Relaxed surfaces of YScNa2S3Se (R3m)

Miller indices refer to the conventional cell with roughly a = 3.9 Å, c = 40.0 Å. A slab's termination, or an adsorbate's site, needn't be the most stable one. Unless it was free, the lattice is the bulk crystal's, which may come from another functional.

A (01-18) slab (8 Na, 12 S, 4 Sc, 4 Se and 4 Y atoms), relaxed in r2SCAN with the first 16 atoms held:
32
Lattice="3.9108 0 0 0 16.1106 0 0 0 23.9637" pbc="T T F"
S 1.955 2.817 10.536
Sc 0 8.852 10.533
Se 1.955 10.751 10.455
Y 0 0.91 10.609
Na 0 4.947 10.616
Na 0 12.984 10.603
S 1.955 7.092 10.704
S 1.955 15.114 10.682
S 0 0.918 13.341
Sc 1.955 6.954 13.337
Se 0 8.852 13.259
Na 1.955 3.048 13.42
Na 1.955 11.086 13.408
Y 1.955 15.122 13.414
S 0 5.194 13.509
S 0 13.216 13.486
Se 0 12.547 7.493
S 0 4.708 7.628
Na 1.955 14.845 7.741
S 0 0.981 7.847
Na 1.955 6.802 7.792
Y 1.955 2.924 7.892
S 0 8.993 7.929
Sc 1.955 10.784 7.9
Sc 0 5.007 15.965
Se 1.955 6.926 16.102
Y 0 13.106 16.13
Na 0 1.2 16.231
Na 0 9.217 16.25
S 1.955 15.05 16.175
S 1.955 3.389 16.282
S 1.955 11.322 16.393

A (11-20) slab (12 Na, 18 S, 6 Sc, 6 Se and 6 Y atoms), relaxed in r2SCAN:
48
Lattice="6.7738 0 0 2.2579 13.3409 0 0 0 25.0771" pbc="T T F"
S 4.612 1.477 7.546
Se 2.481 7.837 7.496
S 4.372 11.868 7.514
Na 6.607 9.979 7.647
Y 6.752 0.005 7.822
Na 2.294 3.404 7.766
S 6.619 5.216 7.759
Sc 4.575 6.51 8.175
Na 3.368 9.968 9.378
Y 5.626 13.325 9.384
Na 5.616 3.285 9.522
Sc 1.166 6.541 9.45
S 7.878 11.756 9.547
S 1.122 1.547 9.583
Se 5.741 8.166 9.716
S 3.368 5.096 9.768
S 4.494 1.483 11.524
S 6.781 5.183 11.548
Se 2.306 8.088 11.51
S 4.514 11.809 11.509
Y 9.018 13.309 11.629
Na 2.237 3.304 11.662
Sc 4.543 6.547 11.742
Na 6.805 10.034 11.658
Sc 1.156 6.547 13.335
Na 5.624 3.304 13.416
Na 3.418 10.034 13.419
Y 5.631 13.309 13.448
S 3.394 5.183 13.529
S 1.107 1.483 13.553
Se 5.693 8.088 13.567
S 7.901 11.809 13.568
S 6.755 5.096 15.309
Se 2.354 8.166 15.362
S 4.509 1.547 15.494
S 4.491 11.756 15.53
Na 2.229 3.285 15.556
Sc 4.553 6.541 15.627
Na 6.755 9.968 15.699
Y 9.013 13.325 15.693
Sc 1.188 6.51 16.902
Y 3.365 0.005 17.255
Na 5.681 3.404 17.311
S 3.233 5.216 17.318
Na 3.22 9.979 17.43
S 1.225 1.477 17.532
Se 5.867 7.837 17.582
S 7.759 11.868 17.563

A (0 1 -1 11) slab (20 Na, 30 S, 10 Sc, 10 Se and 10 Y atoms), relaxed in r2SCAN with the first 30 atoms held:
80
Lattice="7.8217 0 0 1.9554 18.2264 0 0 0 27.6953" pbc="T T F"
S 3.911 15.08 11.801
S 7.822 15.08 11.801
Sc 1.955 16.846 11.902
Sc 5.866 16.846 11.902
Se 1.955 0.507 12.117
Se 5.866 0.507 12.117
Na 3.911 2.691 12.608
Na 7.822 2.691 12.608
S 1.955 4.784 13.013
S 5.866 4.784 13.013
Y 3.911 6.679 13.235
Y 7.822 6.679 13.235
S 1.955 8.573 13.456
S 5.866 8.573 13.456
Na 3.911 10.667 13.862
Na 7.822 10.667 13.862
S 1.955 12.772 14.28
S 5.866 12.772 14.28
Sc 3.911 14.538 14.382
Sc 7.822 14.538 14.382
Se 1.955 16.426 14.596
Se 5.866 16.426 14.596
Na 1.955 0.384 15.087
Na 5.866 0.384 15.087
S 3.911 2.476 15.492
S 7.822 2.476 15.492
Y 1.955 4.371 15.714
Y 5.866 4.371 15.714
S 3.911 6.266 15.935
S 7.822 6.266 15.935
Na 7.822 7.783 7.713
S 1.938 9.623 8.032
S 5.885 9.623 8.032
Y 3.911 11.467 8.409
S 1.969 13.295 8.429
S 5.854 13.295 8.429
Y 7.822 11.507 8.461
Na 3.912 15.286 8.882
Na 7.822 15.287 8.883
S 1.956 17.406 9.345
S 5.867 17.405 9.346
Se 3.912 2.735 9.448
Se 7.822 2.749 9.442
Sc 1.955 0.929 9.599
Sc 5.869 0.929 9.599
Na 1.99 4.875 10.14
Na 5.833 4.875 10.14
S 3.911 7.066 10.532
S 7.822 7.059 10.452
Y 1.976 8.972 10.684
Y 5.846 8.972 10.684
S 3.911 10.888 10.999
S 7.822 10.877 11.032
Na 1.958 13.009 11.348
Na 5.864 13.009 11.348
Na 1.96 8.364 16.292
Na 5.862 8.365 16.292
S 3.911 10.542 16.609
S 7.822 10.526 16.619
Sc 1.932 12.305 16.885
Sc 5.889 12.305 16.885
Se 3.911 14.195 17.124
Se 7.822 14.174 17.089
Na 1.924 16.415 17.532
Na 5.897 16.415 17.532
S 1.955 0.158 18.113
S 5.866 0.172 18.093
Y 3.909 1.98 18.091
Y 7.823 1.979 18.091
S 1.955 3.875 18.437
S 5.866 3.874 18.439
Na 3.91 6.111 18.804
Na 7.82 6.111 18.807
Sc 3.908 9.886 18.998
Sc 7.819 9.878 19.018
S 1.951 8.228 19.109
S 5.866 8.228 19.108
Se 1.932 11.705 19.537
Se 5.883 11.705 19.537
Na 3.908 13.585 19.925

A (01-15) slab (16 Na, 24 S, 8 Sc, 8 Se and 8 Y atoms), relaxed in r2SCAN with the first 22 atoms held:
64
Lattice="7.8217 0 0 1.9554 14.486 0 0 0 27.7767" pbc="T T F"
S 3.911 2.112 12.009
S 7.822 2.112 12.009
Na 3.911 14.477 12.337
Na 7.822 14.477 12.337
S 1.955 12.371 12.672
S 5.866 12.371 12.672
Y 3.911 10.515 13.113
Y 7.822 10.515 13.113
S 1.955 8.658 13.553
S 5.866 8.658 13.553
Na 3.911 6.554 13.888
Na 7.822 6.554 13.888
Se 1.955 4.334 14.175
Se 5.866 4.334 14.175
Sc 3.911 2.486 14.619
Sc 7.822 2.486 14.619
S 1.955 0.793 15.128
S 5.866 0.793 15.128
Na 1.955 13.157 15.456
Na 5.866 13.157 15.456
S 3.911 11.051 15.791
S 7.822 11.051 15.791
Na 7.821 8.668 7.733
Se 1.954 6.708 7.814
Se 5.867 6.708 7.814
Sc 7.822 5.135 8.648
Sc 3.91 5.168 8.643
S 1.963 3.385 8.986
S 5.858 3.385 8.986
Na 3.915 1.283 9.204
Na 7.817 1.283 9.209
S 3.911 13.711 9.437
S 7.822 13.693 9.44
Y 1.971 12.024 10.059
Y 5.851 12.024 10.059
S 7.822 10.081 10.261
S 3.911 10.123 10.373
Na 2.021 7.932 10.589
Na 5.801 7.932 10.59
Se 3.911 5.682 11.176
Se 7.822 5.689 11.174
Sc 1.951 3.779 11.514
Sc 5.87 3.779 11.514
Y 1.955 9.206 16.282
Y 5.867 9.205 16.281
S 3.911 7.333 16.675
S 7.822 7.323 16.679
Na 1.917 5.196 17.182
Na 5.904 5.195 17.182
Se 7.822 2.939 17.35
Se 3.911 2.964 17.433
Sc 1.935 1.038 17.575
Sc 5.887 1.038 17.575
S 1.956 14.007 18.21
S 5.866 14.03 18.21
Na 3.917 11.862 18.578
Na 7.815 11.864 18.587
S 1.935 9.726 18.96
S 5.886 9.726 18.96
Y 7.822 7.746 19.315
Y 3.91 7.828 19.298
S 1.983 6.153 19.95
S 5.838 6.153 19.95
Na 3.911 4.287 20.096
